Relaxed structures: F-43m GaAs(100) on I-42m Cu2ZnGeSe4(001)

2 cells of GaAs(100) on 1 of Cu2ZnGeSe4(001), with [001] along [100]; the film is strained by −1.6% and −1.6% in the plane and +1.5% along its normal. The learned potential PET-MAD placed the film on the substrate, for up to three pairs of terminations. DFT then relaxed up to 6 Å on each side of the interface, with the rest of the substrate held and the rest of the film rigid, and the same atoms of each slab alone.

The strained slab of F-43m GaAs(100) alone (16 As and 16 Ga atoms), relaxed in r2SCAN+rVV10:
32
Lattice="5.5615 0 0 0 5.5615 0 0 0 33.6" pbc="T T F"
Ga 2.775 0.005 6.507
As 4.386 1.616 6.66
As 1.165 3.956 6.661
Ga 5.556 0.005 8.193
Ga 2.775 2.786 8.193
As 1.389 1.391 9.646
As 4.163 4.179 9.647
Ga 2.776 0.004 11.079
Ga 5.556 2.784 11.072
As 4.167 1.393 12.505
As 1.386 4.174 12.505
Ga 5.557 0.003 13.938
Ga 2.777 2.784 13.938
As 1.386 1.393 15.371
As 4.167 4.174 15.371
Ga 2.777 0.003 16.804
Ga 5.557 2.784 16.804
As 4.167 1.393 18.237
As 1.386 4.174 18.237
Ga 5.557 0.003 19.67
Ga 2.777 2.784 19.67
As 1.386 1.393 21.103
As 4.167 4.174 21.103
Ga 2.777 0.003 22.536
Ga 5.557 2.784 22.536
As 4.169 1.398 23.959
As 1.381 4.171 23.958
Ga 5.555 0.002 25.423
Ga 2.776 2.784 25.425
As 1.606 1.171 26.947
As 3.943 4.398 26.948
Ga 5.552 2.783 27.047

The interface (16 As, 8 Cu, 16 Ga, 4 Ge, 16 Se and 4 Zn atoms), relaxed in r2SCAN+rVV10:
64
Lattice="5.5615 0 0 0 5.5615 0 0 0 60.48" pbc="T T F"
Cu 2.776 0.016 7.357
Se 4.402 1.509 7.547
Se 1.171 4.062 7.547
Zn 2.779 2.779 8.958
Ge 5.56 5.56 9.018
Se 1.375 1.36 10.456
Se 4.185 4.201 10.456
Cu 2.781 0 11.798
Cu 0 2.781 11.798
Se 4.144 1.417 13.143
Se 1.417 4.144 13.143
Zn 0 0 14.582
Ge 2.781 2.781 14.582
Se 1.417 1.417 16.021
Se 4.144 4.144 16.021
Cu 2.781 0 17.366
Cu 0 2.781 17.366
Se 4.198 1.363 18.711
Se 1.363 4.198 18.711
Ge 0 0 20.15
Zn 2.781 2.781 20.15
Se 1.363 1.363 21.589
Se 4.198 4.198 21.589
Cu 0.002 2.784 22.941
Cu 2.788 0.006 22.954
Se 4.155 1.425 24.281
Se 1.404 4.156 24.277
Ge 2.77 2.793 25.722
Zn 0.013 0.012 25.779
Se 1.532 1.37 27.192
Se 4.035 4.225 27.151
Cu 5.205 2.413 28.065
As 4.127 1.021 29.611
Ga 0.092 0.408 31.322
Ga 3.538 2.519 31.353
As 1.769 1.502 32.698
As 4.616 4.225 32.695
Ga 3.139 0.029 34.1
Ga 0.387 2.84 34.189
As 4.531 1.424 35.563
As 1.779 4.233 35.59
Ga 0.382 0.055 37.007
Ga 3.162 2.836 37.007
As 1.772 1.446 38.44
As 4.553 4.226 38.44
Ga 3.162 0.055 39.873
Ga 0.382 2.836 39.873
As 4.553 1.446 41.306
As 1.772 4.226 41.306
Ga 0.382 0.055 42.738
Ga 3.162 2.836 42.738
As 1.772 1.446 44.171
As 4.553 4.226 44.171
Ga 3.162 0.055 45.604
Ga 0.382 2.836 45.604
As 4.553 1.446 47.037
As 1.772 4.226 47.037
Ga 0.366 0.07 48.474
Ga 3.176 2.82 48.468
As 1.77 1.45 49.925
As 4.549 4.224 49.924
Ga 0.719 3.175 51.283
Ga 2.818 5.274 51.274
As 1.738 4.263 53.077

The strained slab of F-43m GaAs(100) alone (16 As and 16 Ga atoms), relaxed in r2SCAN+rVV10:
32
Lattice="5.5615 0 0 0 5.5615 0 0 0 38.4" pbc="T T F"
As 4.551 1.446 7.424
Ga 0.01 0.387 9.223
Ga 3.492 2.466 9.224
As 1.753 1.425 10.589
As 4.529 4.21 10.589
Ga 3.131 0.026 12.045
Ga 0.376 2.833 12.039
As 4.535 1.431 13.464
As 1.752 4.209 13.482
Ga 0.363 0.039 14.902
Ga 3.144 2.82 14.902
As 1.754 1.43 16.334
As 4.534 4.21 16.334
Ga 3.144 0.039 17.767
Ga 0.363 2.82 17.767
As 4.534 1.43 19.2
As 1.754 4.21 19.2
Ga 0.363 0.039 20.633
Ga 3.144 2.82 20.633
As 1.754 1.43 22.066
As 4.534 4.21 22.066
Ga 3.144 0.039 23.499
Ga 0.363 2.82 23.499
As 4.534 1.43 24.932
As 1.754 4.21 24.932
Ga 0.348 0.054 26.369
Ga 3.157 2.804 26.363
As 1.752 1.434 27.819
As 4.53 4.208 27.819
Ga 0.701 3.159 29.178
Ga 2.799 5.258 29.168
As 1.72 4.247 30.972
